Relaxed structures from a DFT study of an adlayer of acac on Ru(0001)

They can include metastable forms and reference structures, such as a clean host or a free molecule. Learned potentials proposed many of the starting structures, and made any amorphous part.

A slab (C5H7O2Ru100), relaxed in rev-vdW-DF2 with the first 50 atoms held:
114
Lattice="13.5531 0 0 -6.7765 11.7373 0 0 0 27.5" pbc="T T F"
Ru 0 1.565 6
Ru 2.711 1.565 6
Ru 5.421 1.565 6
Ru 8.132 1.565 6
Ru 10.842 1.565 6
Ru -1.355 3.912 6
Ru 1.355 3.912 6
Ru 4.066 3.912 6
Ru 6.777 3.912 6
Ru 9.487 3.912 6
Ru -2.711 6.26 6
Ru 0 6.26 6
Ru 2.711 6.26 6
Ru 5.421 6.26 6
Ru 8.132 6.26 6
Ru -4.066 8.607 6
Ru -1.355 8.607 6
Ru 1.355 8.607 6
Ru 4.066 8.607 6
Ru 6.776 8.607 6
Ru -5.421 10.955 6
Ru -2.711 10.955 6
Ru 0 10.955 6
Ru 2.711 10.955 6
Ru 5.421 10.955 6
Ru 1.355 0.782 8.138
Ru 4.066 0.782 8.138
Ru 6.777 0.782 8.138
Ru 9.487 0.782 8.138
Ru 12.198 0.782 8.138
Ru 0 3.13 8.138
Ru 2.711 3.13 8.138
Ru 5.421 3.13 8.138
Ru 8.132 3.13 8.138
Ru 10.843 3.13 8.138
Ru -1.355 5.477 8.138
Ru 1.355 5.477 8.138
Ru 4.066 5.477 8.138
Ru 6.777 5.477 8.138
Ru 9.487 5.477 8.138
Ru -2.711 7.825 8.138
Ru 0 7.825 8.138
Ru 2.711 7.825 8.138
Ru 5.421 7.825 8.138
Ru 8.132 7.825 8.138
Ru -4.066 10.172 8.138
Ru -1.355 10.172 8.138
Ru 1.355 10.172 8.138
Ru 4.066 10.172 8.138
Ru 6.777 10.172 8.138
Ru 5.424 6.258 10.248
Ru -0.006 1.568 10.279
Ru 2.707 1.561 10.28
Ru 5.419 1.567 10.274
Ru 8.129 1.566 10.274
Ru 10.841 1.57 10.273
Ru -1.36 3.911 10.273
Ru 1.347 3.917 10.281
Ru 4.059 3.913 10.269
Ru 6.777 3.907 10.265
Ru 9.488 3.912 10.274
Ru -2.713 6.262 10.274
Ru -0.003 6.253 10.28
Ru 2.715 6.265 10.273
Ru 8.137 6.262 10.265
Ru -4.069 8.608 10.274
Ru -1.367 8.611 10.275
Ru 1.352 8.609 10.28
Ru 4.064 8.601 10.273
Ru 6.773 8.613 10.269
Ru -5.419 10.96 10.28
Ru -2.717 10.958 10.27
Ru -0.009 10.963 10.275
Ru 2.716 10.961 10.28
Ru 5.413 10.96 10.281
Ru 1.341 0.79 12.345
Ru 4.061 0.788 12.338
Ru 6.771 0.792 12.34
Ru 9.484 0.797 12.339
Ru 12.189 0.779 12.34
Ru -0.001 3.139 12.34
Ru 2.705 3.097 12.331
Ru 5.429 3.132 12.333
Ru 8.131 3.124 12.337
Ru 10.84 3.131 12.344
Ru -1.37 5.472 12.338
Ru 6.809 5.458 12.32
Ru 9.492 5.48 12.337
Ru -2.722 7.825 12.34
Ru 8.134 7.817 12.333
Ru -0.064 7.854 12.324
Ru -4.074 10.173 12.338
Ru -1.369 10.18 12.338
Ru 1.298 10.213 12.325
Ru 6.802 10.193 12.331
Ru 4.111 5.434 12.403
Ru 1.346 5.505 12.373
Ru 5.482 7.807 12.402
Ru 4.038 10.166 12.375
Ru 2.63 7.87 12.456
O 2.166 6.53 14.061
O 3.56 8.939 14.06
C 3.379 5.915 14.373
C 4.699 8.194 14.372
C 4.571 6.746 14.466
H 2.461 4.072 15.026
H 5.4 6.266 14.992
H 5.827 9.911 15.038
C 3.226 4.786 15.368
C 5.599 8.886 15.371
H 4.173 4.247 15.503
H 6.543 8.341 15.497
H 2.902 5.194 16.343
H 5.088 8.95 16.348

A slab (C5H7O2Ru100), relaxed in rev-vdW-DF2 with the first 50 atoms held:
114
Lattice="13.5531 0 0 -6.7765 11.7373 0 0 0 27.5" pbc="T T F"
Ru 0 1.565 6
Ru 2.711 1.565 6
Ru 5.421 1.565 6
Ru 8.132 1.565 6
Ru 10.842 1.565 6
Ru -1.355 3.912 6
Ru 1.355 3.912 6
Ru 4.066 3.912 6
Ru 6.777 3.912 6
Ru 9.487 3.912 6
Ru -2.711 6.26 6
Ru 0 6.26 6
Ru 2.711 6.26 6
Ru 5.421 6.26 6
Ru 8.132 6.26 6
Ru -4.066 8.607 6
Ru -1.355 8.607 6
Ru 1.355 8.607 6
Ru 4.066 8.607 6
Ru 6.776 8.607 6
Ru -5.421 10.955 6
Ru -2.711 10.955 6
Ru 0 10.955 6
Ru 2.711 10.955 6
Ru 5.421 10.955 6
Ru 1.355 0.782 8.138
Ru 4.066 0.782 8.138
Ru 6.777 0.782 8.138
Ru 9.487 0.782 8.138
Ru 12.198 0.782 8.138
Ru 0 3.13 8.138
Ru 2.711 3.13 8.138
Ru 5.421 3.13 8.138
Ru 8.132 3.13 8.138
Ru 10.843 3.13 8.138
Ru -1.355 5.477 8.138
Ru 1.355 5.477 8.138
Ru 4.066 5.477 8.138
Ru 6.777 5.477 8.138
Ru 9.487 5.477 8.138
Ru -2.711 7.825 8.138
Ru 0 7.825 8.138
Ru 2.711 7.825 8.138
Ru 5.421 7.825 8.138
Ru 8.132 7.825 8.138
Ru -4.066 10.172 8.138
Ru -1.355 10.172 8.138
Ru 1.355 10.172 8.138
Ru 4.066 10.172 8.138
Ru 6.777 10.172 8.138
Ru 5.431 1.579 10.25
Ru -0.014 1.576 10.271
Ru 2.698 1.571 10.254
Ru 8.138 1.566 10.275
Ru 10.842 1.563 10.277
Ru -1.357 3.918 10.28
Ru 1.359 3.909 10.285
Ru 4.067 3.909 10.274
Ru 6.785 3.92 10.279
Ru 9.491 3.912 10.278
Ru -2.71 6.263 10.277
Ru 0 6.261 10.277
Ru 2.705 6.263 10.277
Ru 5.418 6.259 10.277
Ru 8.129 6.265 10.285
Ru -4.067 8.611 10.29
Ru -1.354 8.603 10.276
Ru 1.356 8.608 10.273
Ru 4.062 8.611 10.271
Ru 6.777 8.607 10.278
Ru -2.709 10.937 10.255
Ru -5.423 10.952 10.272
Ru 0 10.958 10.275
Ru 2.71 10.955 10.274
Ru 5.417 10.956 10.273
Ru 1.332 0.727 12.348
Ru 4.089 0.766 12.295
Ru 6.799 0.763 12.328
Ru 9.49 0.783 12.345
Ru 12.191 0.782 12.337
Ru -0.024 3.139 12.335
Ru 8.164 3.128 12.334
Ru 10.846 3.127 12.344
Ru -1.357 5.481 12.343
Ru 1.337 5.488 12.336
Ru 4.048 5.52 12.332
Ru 6.799 5.505 12.336
Ru 9.492 5.479 12.339
Ru -2.707 7.827 12.341
Ru 0.003 7.823 12.344
Ru 2.711 7.832 12.339
Ru 5.418 7.825 12.34
Ru 8.122 7.824 12.346
Ru 6.729 10.148 12.333
Ru -1.326 10.155 12.332
Ru 1.349 10.174 12.34
Ru 4.061 10.169 12.342
Ru 2.715 3.125 12.429
Ru 5.433 3.131 12.375
Ru -4.088 10.21 12.402
O -4.469 11.68 14.064
C 3.404 0.794 14.32
O 5.144 3.167 14.386
C 2.942 2.204 14.485
C 3.839 3.305 14.606
H 3.882 5.455 14.893
H 1.961 2.325 14.964
H -2.143 10.941 15.115
C 4.34 0.235 15.367
H 5.243 0.855 15.446
C 3.447 4.55 15.36
H 2.358 4.671 15.432
H 3.831 0.219 16.349
H 3.877 4.484 16.375

A slab (C5H7O2Ru100), relaxed in rev-vdW-DF2 with the first 50 atoms held:
114
Lattice="13.5531 0 0 -6.7765 11.7373 0 0 0 27.5" pbc="T T F"
Ru 0 1.565 6
Ru 2.711 1.565 6
Ru 5.421 1.565 6
Ru 8.132 1.565 6
Ru 10.842 1.565 6
Ru -1.355 3.912 6
Ru 1.355 3.912 6
Ru 4.066 3.912 6
Ru 6.777 3.912 6
Ru 9.487 3.912 6
Ru -2.711 6.26 6
Ru 0 6.26 6
Ru 2.711 6.26 6
Ru 5.421 6.26 6
Ru 8.132 6.26 6
Ru -4.066 8.607 6
Ru -1.355 8.607 6
Ru 1.355 8.607 6
Ru 4.066 8.607 6
Ru 6.776 8.607 6
Ru -5.421 10.955 6
Ru -2.711 10.955 6
Ru 0 10.955 6
Ru 2.711 10.955 6
Ru 5.421 10.955 6
Ru 1.355 0.782 8.138
Ru 4.066 0.782 8.138
Ru 6.777 0.782 8.138
Ru 9.487 0.782 8.138
Ru 12.198 0.782 8.138
Ru 0 3.13 8.138
Ru 2.711 3.13 8.138
Ru 5.421 3.13 8.138
Ru 8.132 3.13 8.138
Ru 10.843 3.13 8.138
Ru -1.355 5.477 8.138
Ru 1.355 5.477 8.138
Ru 4.066 5.477 8.138
Ru 6.777 5.477 8.138
Ru 9.487 5.477 8.138
Ru -2.711 7.825 8.138
Ru 0 7.825 8.138
Ru 2.711 7.825 8.138
Ru 5.421 7.825 8.138
Ru 8.132 7.825 8.138
Ru -4.066 10.172 8.138
Ru -1.355 10.172 8.138
Ru 1.355 10.172 8.138
Ru 4.066 10.172 8.138
Ru 6.777 10.172 8.138
Ru 0.002 1.562 10.28
Ru 2.704 1.561 10.271
Ru 5.426 1.561 10.271
Ru 8.128 1.561 10.28
Ru 10.841 1.562 10.274
Ru -1.357 3.913 10.285
Ru 1.358 3.917 10.28
Ru 4.065 3.908 10.276
Ru 6.772 3.917 10.279
Ru 9.487 3.914 10.286
Ru -2.712 6.258 10.272
Ru -0.002 6.259 10.271
Ru 2.707 6.26 10.273
Ru 5.423 6.261 10.271
Ru 8.131 6.26 10.272
Ru -4.067 8.611 10.273
Ru -1.356 8.611 10.273
Ru 1.353 8.608 10.277
Ru 4.066 8.608 10.282
Ru 6.778 8.608 10.277
Ru -2.712 10.949 10.273
Ru -5.42 10.954 10.27
Ru -0.004 10.954 10.271
Ru 2.708 10.951 10.275
Ru 5.421 10.951 10.275
Ru 1.395 0.757 12.326
Ru 4.066 0.785 12.341
Ru 6.737 0.759 12.327
Ru 9.466 0.753 12.35
Ru 12.221 0.753 12.349
Ru 2.742 3.126 12.33
Ru 5.391 3.127 12.33
Ru -1.358 5.53 12.332
Ru 1.365 5.503 12.334
Ru 4.066 5.478 12.335
Ru 6.764 5.502 12.334
Ru 9.485 5.53 12.331
Ru -2.71 7.824 12.338
Ru -0.002 7.824 12.34
Ru 2.709 7.825 12.338
Ru 5.425 7.825 12.338
Ru 8.136 7.824 12.342
Ru 1.341 10.141 12.333
Ru 4.066 10.125 12.332
Ru 6.79 10.141 12.333
Ru -4.063 10.171 12.343
Ru -1.359 10.17 12.342
Ru 0.048 3.161 12.386
Ru 8.083 3.162 12.383
Ru 10.842 3.163 12.376
H 0.665 3.071 14.215
H 7.471 3.067 14.221
O 9.434 0.952 14.394
O 12.248 0.95 14.393
C 9.564 2.246 14.518
C 12.123 2.246 14.513
C 10.843 2.92 14.557
C -0.219 3.01 14.963
C 8.354 3.011 14.97
H 10.844 3.918 15
H -0.439 4.028 15.301
H 8.573 4.031 15.303
H 0.283 2.428 15.754
H 7.854 2.431 15.764

A slab (C5H7O2Ru100), relaxed in rev-vdW-DF2 with the first 50 atoms held:
114
Lattice="13.5531 0 0 -6.7765 11.7373 0 0 0 27.5" pbc="T T F"
Ru 0 1.565 6
Ru 2.711 1.565 6
Ru 5.421 1.565 6
Ru 8.132 1.565 6
Ru 10.842 1.565 6
Ru -1.355 3.912 6
Ru 1.355 3.912 6
Ru 4.066 3.912 6
Ru 6.777 3.912 6
Ru 9.487 3.912 6
Ru -2.711 6.26 6
Ru 0 6.26 6
Ru 2.711 6.26 6
Ru 5.421 6.26 6
Ru 8.132 6.26 6
Ru -4.066 8.607 6
Ru -1.355 8.607 6
Ru 1.355 8.607 6
Ru 4.066 8.607 6
Ru 6.776 8.607 6
Ru -5.421 10.955 6
Ru -2.711 10.955 6
Ru 0 10.955 6
Ru 2.711 10.955 6
Ru 5.421 10.955 6
Ru 1.355 0.782 8.138
Ru 4.066 0.782 8.138
Ru 6.777 0.782 8.138
Ru 9.487 0.782 8.138
Ru 12.198 0.782 8.138
Ru 0 3.13 8.138
Ru 2.711 3.13 8.138
Ru 5.421 3.13 8.138
Ru 8.132 3.13 8.138
Ru 10.843 3.13 8.138
Ru -1.355 5.477 8.138
Ru 1.355 5.477 8.138
Ru 4.066 5.477 8.138
Ru 6.777 5.477 8.138
Ru 9.487 5.477 8.138
Ru -2.711 7.825 8.138
Ru 0 7.825 8.138
Ru 2.711 7.825 8.138
Ru 5.421 7.825 8.138
Ru 8.132 7.825 8.138
Ru -4.066 10.172 8.138
Ru -1.355 10.172 8.138
Ru 1.355 10.172 8.138
Ru 4.066 10.172 8.138
Ru 6.777 10.172 8.138
Ru 0.002 1.562 10.28
Ru 2.704 1.561 10.271
Ru 5.426 1.561 10.271
Ru 8.128 1.561 10.28
Ru 10.841 1.562 10.274
Ru -1.357 3.913 10.285
Ru 1.358 3.917 10.28
Ru 4.065 3.908 10.276
Ru 6.772 3.917 10.28
Ru 9.487 3.914 10.286
Ru -2.712 6.258 10.272
Ru -0.002 6.259 10.271
Ru 2.707 6.26 10.273
Ru 5.423 6.261 10.272
Ru 8.131 6.26 10.272
Ru -4.066 8.611 10.273
Ru -1.356 8.611 10.273
Ru 1.354 8.608 10.277
Ru 4.066 8.607 10.282
Ru 6.778 8.608 10.277
Ru -2.712 10.949 10.273
Ru -5.42 10.954 10.27
Ru -0.004 10.954 10.271
Ru 2.708 10.951 10.275
Ru 5.421 10.951 10.275
Ru 1.396 0.757 12.326
Ru 4.066 0.785 12.341
Ru 6.737 0.76 12.327
Ru 12.222 0.752 12.349
Ru 2.743 3.126 12.33
Ru 5.391 3.127 12.33
Ru -1.358 5.531 12.332
Ru 1.365 5.503 12.334
Ru 4.066 5.478 12.335
Ru 6.764 5.502 12.334
Ru 9.485 5.53 12.331
Ru -2.709 7.824 12.338
Ru -0.002 7.824 12.34
Ru 2.709 7.825 12.338
Ru 5.426 7.825 12.339
Ru 8.136 7.824 12.342
Ru 1.341 10.141 12.333
Ru 4.066 10.125 12.332
Ru 6.79 10.141 12.333
Ru -4.063 10.171 12.343
Ru -1.359 10.17 12.342
Ru 9.466 0.753 12.35
Ru 0.048 3.16 12.387
Ru 8.083 3.162 12.383
Ru 10.842 3.163 12.376
H 0.673 3.071 14.207
H 7.476 3.067 14.223
O 12.252 0.948 14.393
O 9.438 0.953 14.395
C 9.569 2.248 14.52
C 12.129 2.244 14.512
C 10.849 2.919 14.557
C -0.211 3.006 14.958
C 8.36 3.013 14.971
H 10.852 3.919 14.998
H -0.428 4.024 15.299
H 8.579 4.034 15.3
H 0.296 2.423 15.745
H 7.861 2.437 15.768

A slab (C5H7O2Ru100), relaxed in rev-vdW-DF2 with the first 50 atoms held:
114
Lattice="13.5531 0 0 -6.7765 11.7373 0 0 0 27.5" pbc="T T F"
Ru 0 1.565 6
Ru 2.711 1.565 6
Ru 5.421 1.565 6
Ru 8.132 1.565 6
Ru 10.842 1.565 6
Ru -1.355 3.912 6
Ru 1.355 3.912 6
Ru 4.066 3.912 6
Ru 6.777 3.912 6
Ru 9.487 3.912 6
Ru -2.711 6.26 6
Ru 0 6.26 6
Ru 2.711 6.26 6
Ru 5.421 6.26 6
Ru 8.132 6.26 6
Ru -4.066 8.607 6
Ru -1.355 8.607 6
Ru 1.355 8.607 6
Ru 4.066 8.607 6
Ru 6.776 8.607 6
Ru -5.421 10.955 6
Ru -2.711 10.955 6
Ru 0 10.955 6
Ru 2.711 10.955 6
Ru 5.421 10.955 6
Ru 1.355 0.782 8.138
Ru 4.066 0.782 8.138
Ru 6.777 0.782 8.138
Ru 9.487 0.782 8.138
Ru 12.198 0.782 8.138
Ru 0 3.13 8.138
Ru 2.711 3.13 8.138
Ru 5.421 3.13 8.138
Ru 8.132 3.13 8.138
Ru 10.843 3.13 8.138
Ru -1.355 5.477 8.138
Ru 1.355 5.477 8.138
Ru 4.066 5.477 8.138
Ru 6.777 5.477 8.138
Ru 9.487 5.477 8.138
Ru -2.711 7.825 8.138
Ru 0 7.825 8.138
Ru 2.711 7.825 8.138
Ru 5.421 7.825 8.138
Ru 8.132 7.825 8.138
Ru -4.066 10.172 8.138
Ru -1.355 10.172 8.138
Ru 1.355 10.172 8.138
Ru 4.066 10.172 8.138
Ru 6.777 10.172 8.138
Ru -0.003 1.566 10.287
Ru 2.714 1.567 10.27
Ru 5.422 1.564 10.275
Ru 8.129 1.565 10.275
Ru 10.842 1.566 10.273
Ru -1.361 3.917 10.278
Ru 1.356 3.915 10.277
Ru 4.064 3.912 10.278
Ru 6.774 3.914 10.267
Ru 9.486 3.915 10.275
Ru -2.709 6.262 10.276
Ru -0.004 6.262 10.266
Ru 2.706 6.263 10.276
Ru 5.421 6.263 10.278
Ru 8.133 6.26 10.275
Ru -4.065 8.608 10.274
Ru -1.357 8.608 10.274
Ru 1.352 8.61 10.266
Ru 4.064 8.606 10.277
Ru 6.776 8.605 10.271
Ru -5.42 10.954 10.277
Ru -2.711 10.953 10.274
Ru -0.001 10.953 10.276
Ru 2.704 10.957 10.278
Ru 5.419 10.957 10.287
Ru 4.096 0.782 12.331
Ru 6.777 0.782 12.342
Ru 9.442 0.81 12.329
Ru 5.424 3.131 12.334
Ru 8.132 3.13 12.337
Ru 2.76 3.15 12.327
Ru 10.796 3.156 12.329
Ru -1.371 5.502 12.334
Ru 1.367 5.505 12.329
Ru 4.058 5.483 12.343
Ru 6.777 5.476 12.334
Ru 9.488 5.478 12.342
Ru -2.712 7.827 12.343
Ru 0.003 7.824 12.342
Ru 2.694 7.803 12.33
Ru 5.428 7.774 12.328
Ru 8.147 7.8 12.331
Ru -4.032 10.153 12.327
Ru -1.358 10.173 12.343
Ru 1.328 10.174 12.334
Ru 1.393 0.786 12.351
Ru 12.167 0.8 12.397
Ru -0.008 3.185 12.382
Ru 6.792 10.14 12.352
Ru 4.014 10.153 12.378
H 0.406 3.674 14.226
H 3.823 9.567 14.246
O 1.221 0.931 14.399
O 6.588 10.237 14.4
C 0.04 1.469 14.536
C 5.536 10.998 14.539
C 12.37 0.702 14.592
H 11.505 1.203 15.031
C -0.006 2.901 14.981
C 4.27 10.326 14.989
H -0.997 3.239 15.303
H 3.479 11.02 15.29
H 0.739 3.038 15.782
H 4.523 9.634 15.81

A slab (C10H14O4Ru100), relaxed in rev-vdW-DF2 with the first 50 atoms held:
128
Lattice="13.5531 0 0 -6.7765 11.7373 0 0 0 27.5" pbc="T T F"
Ru 0 1.565 6
Ru 2.711 1.565 6
Ru 5.421 1.565 6
Ru 8.132 1.565 6
Ru 10.842 1.565 6
Ru -1.355 3.912 6
Ru 1.355 3.912 6
Ru 4.066 3.912 6
Ru 6.777 3.912 6
Ru 9.487 3.912 6
Ru -2.711 6.26 6
Ru 0 6.26 6
Ru 2.711 6.26 6
Ru 5.421 6.26 6
Ru 8.132 6.26 6
Ru -4.066 8.607 6
Ru -1.355 8.607 6
Ru 1.355 8.607 6
Ru 4.066 8.607 6
Ru 6.776 8.607 6
Ru -5.421 10.955 6
Ru -2.711 10.955 6
Ru 0 10.955 6
Ru 2.711 10.955 6
Ru 5.421 10.955 6
Ru 1.355 0.782 8.138
Ru 4.066 0.782 8.138
Ru 6.777 0.782 8.138
Ru 9.487 0.782 8.138
Ru 12.198 0.782 8.138
Ru 0 3.13 8.138
Ru 2.711 3.13 8.138
Ru 5.421 3.13 8.138
Ru 8.132 3.13 8.138
Ru 10.843 3.13 8.138
Ru -1.355 5.477 8.138
Ru 1.355 5.477 8.138
Ru 4.066 5.477 8.138
Ru 6.777 5.477 8.138
Ru 9.487 5.477 8.138
Ru -2.711 7.825 8.138
Ru 0 7.825 8.138
Ru 2.711 7.825 8.138
Ru 5.421 7.825 8.138
Ru 8.132 7.825 8.138
Ru -4.066 10.172 8.138
Ru -1.355 10.172 8.138
Ru 1.355 10.172 8.138
Ru 4.066 10.172 8.138
Ru 6.777 10.172 8.138
Ru -0.003 10.955 10.243
Ru 0.001 1.57 10.279
Ru 2.707 1.565 10.269
Ru 5.422 1.564 10.258
Ru 8.135 1.559 10.271
Ru 10.839 1.562 10.276
Ru -1.35 3.91 10.28
Ru 1.365 3.92 10.27
Ru 4.068 3.912 10.251
Ru 6.788 3.92 10.267
Ru 9.48 3.919 10.276
Ru 2.709 6.244 10.274
Ru -2.719 6.263 10.273
Ru 0.001 6.263 10.281
Ru 5.424 6.268 10.273
Ru 8.131 6.266 10.271
Ru -4.074 8.608 10.269
Ru -1.363 8.609 10.266
Ru 1.367 8.609 10.276
Ru 4.066 8.615 10.29
Ru 6.782 8.611 10.279
Ru -5.424 10.949 10.278
Ru 5.418 10.949 10.285
Ru -2.719 10.959 10.264
Ru 2.706 10.965 10.274
Ru 1.365 0.747 12.329
Ru 4.07 0.777 12.327
Ru 12.258 0.818 12.328
Ru 5.43 3.132 12.304
Ru 10.881 3.163 12.319
Ru -1.408 5.513 12.323
Ru 6.79 5.463 12.331
Ru 9.484 5.491 12.335
Ru -2.722 7.828 12.333
Ru 8.13 7.828 12.342
Ru -0.056 7.867 12.319
Ru 5.444 7.854 12.333
Ru -4.074 10.178 12.335
Ru -1.388 10.164 12.318
Ru 6.778 10.176 12.346
Ru 6.721 0.771 12.403
Ru 2.765 3.079 12.409
Ru 8.161 3.127 12.365
Ru -0.007 3.158 12.373
Ru 4.145 5.454 12.399
Ru 2.696 7.768 12.352
Ru 1.302 10.137 12.396
Ru 4.064 10.201 12.379
Ru 9.566 0.835 12.464
Ru 1.287 5.536 12.472
O 8.642 1.929 14.072
O 0.81 4.178 14.056
O 2.239 6.57 14.088
O 3.213 11.236 14.071
C 7.492 1.207 14.373
C 2.012 3.547 14.375
C 3.374 5.804 14.368
C 1.986 10.642 14.373
C 0.802 11.497 14.445
C 3.217 4.356 14.462
H 1.067 1.721 15.035
H 6.388 2.94 15.024
H 4.038 3.86 14.987
H 4.624 7.452 15.018
H -0.036 11.029 14.969
H 2.913 8.875 15.171
C 6.597 1.913 15.368
C 1.841 2.427 15.376
C 4.308 6.455 15.366
C 2.102 9.565 15.425
H 5.648 1.374 15.492
H 2.781 1.875 15.511
H 5.212 5.846 15.505
H 1.171 8.987 15.509
H 7.108 1.977 16.346
H 1.524 2.844 16.348
H 3.798 6.571 16.339
H 2.327 10.031 16.402

A slab (C10H14O4Ru100), relaxed in rev-vdW-DF2 with the first 50 atoms held:
128
Lattice="13.5531 0 0 -6.7765 11.7373 0 0 0 27.5" pbc="T T F"
Ru 0 1.565 6
Ru 2.711 1.565 6
Ru 5.421 1.565 6
Ru 8.132 1.565 6
Ru 10.842 1.565 6
Ru -1.355 3.912 6
Ru 1.355 3.912 6
Ru 4.066 3.912 6
Ru 6.777 3.912 6
Ru 9.487 3.912 6
Ru -2.711 6.26 6
Ru 0 6.26 6
Ru 2.711 6.26 6
Ru 5.421 6.26 6
Ru 8.132 6.26 6
Ru -4.066 8.607 6
Ru -1.355 8.607 6
Ru 1.355 8.607 6
Ru 4.066 8.607 6
Ru 6.776 8.607 6
Ru -5.421 10.955 6
Ru -2.711 10.955 6
Ru 0 10.955 6
Ru 2.711 10.955 6
Ru 5.421 10.955 6
Ru 1.355 0.782 8.138
Ru 4.066 0.782 8.138
Ru 6.777 0.782 8.138
Ru 9.487 0.782 8.138
Ru 12.198 0.782 8.138
Ru 0 3.13 8.138
Ru 2.711 3.13 8.138
Ru 5.421 3.13 8.138
Ru 8.132 3.13 8.138
Ru 10.843 3.13 8.138
Ru -1.355 5.477 8.138
Ru 1.355 5.477 8.138
Ru 4.066 5.477 8.138
Ru 6.777 5.477 8.138
Ru 9.487 5.477 8.138
Ru -2.711 7.825 8.138
Ru 0 7.825 8.138
Ru 2.711 7.825 8.138
Ru 5.421 7.825 8.138
Ru 8.132 7.825 8.138
Ru -4.066 10.172 8.138
Ru -1.355 10.172 8.138
Ru 1.355 10.172 8.138
Ru 4.066 10.172 8.138
Ru 6.777 10.172 8.138
Ru 5.428 6.256 10.243
Ru -0.014 1.573 10.276
Ru 2.697 1.569 10.278
Ru 5.423 1.573 10.28
Ru 8.122 1.57 10.278
Ru 10.842 1.573 10.28
Ru -1.362 3.909 10.28
Ru 1.344 3.919 10.277
Ru 4.056 3.912 10.264
Ru 6.776 3.912 10.264
Ru 9.484 3.914 10.277
Ru -2.72 6.265 10.278
Ru -0.007 6.255 10.28
Ru 2.716 6.257 10.262
Ru 8.133 6.26 10.264
Ru -4.072 8.602 10.28
Ru -1.364 8.618 10.269
Ru 1.36 8.604 10.26
Ru 4.072 8.605 10.262
Ru 6.772 8.616 10.264
Ru -5.432 10.964 10.278
Ru -2.722 10.961 10.273
Ru -0.014 10.958 10.269
Ru 2.711 10.963 10.28
Ru 5.41 10.962 10.278
Ru 1.327 0.798 12.343
Ru 4.002 0.831 12.321
Ru 9.508 0.811 12.332
Ru 12.181 0.781 12.34
Ru -0.007 3.146 12.341
Ru 2.698 3.108 12.328
Ru 5.426 3.145 12.33
Ru 8.122 3.123 12.337
Ru 10.826 3.139 12.347
Ru -1.369 5.446 12.332
Ru 6.81 5.458 12.323
Ru 9.488 5.49 12.337
Ru 8.122 7.813 12.33
Ru -4.14 10.204 12.321
Ru 6.788 10.193 12.327
Ru 6.732 0.786 12.372
Ru 4.112 5.433 12.387
Ru 1.354 5.514 12.371
Ru -0.038 7.826 12.359
Ru 2.687 7.839 12.418
Ru 5.482 7.808 12.387
Ru -2.735 7.862 12.371
Ru 1.335 10.204 12.359
Ru 4.035 10.156 12.371
Ru -1.456 10.23 12.451
O 2.203 6.519 14.076
O -1.948 8.903 14.065
O 3.587 8.917 14.077
O -0.553 11.319 14.066
C 3.416 5.897 14.367
C 4.733 8.178 14.368
C -0.728 8.293 14.365
C 0.586 10.569 14.366
C 4.61 6.729 14.457
C 0.453 9.128 14.462
H 1.311 8.633 14.926
H 8.508 0.548 15.003
H 2.505 4.051 15.021
H 5.448 6.245 14.966
H -1.638 6.44 15
H 5.874 9.892 15.022
C -0.859 7.143 15.339
C 1.515 11.258 15.339
C 3.277 4.763 15.358
H 0.092 6.605 15.435
C 5.646 8.867 15.358
H 2.459 10.704 15.432
H 4.224 4.219 15.473
H 6.591 8.319 15.471
H 2.971 5.163 16.342
H -1.157 7.532 16.33
H 5.148 8.93 16.343
H 1.032 11.319 16.33
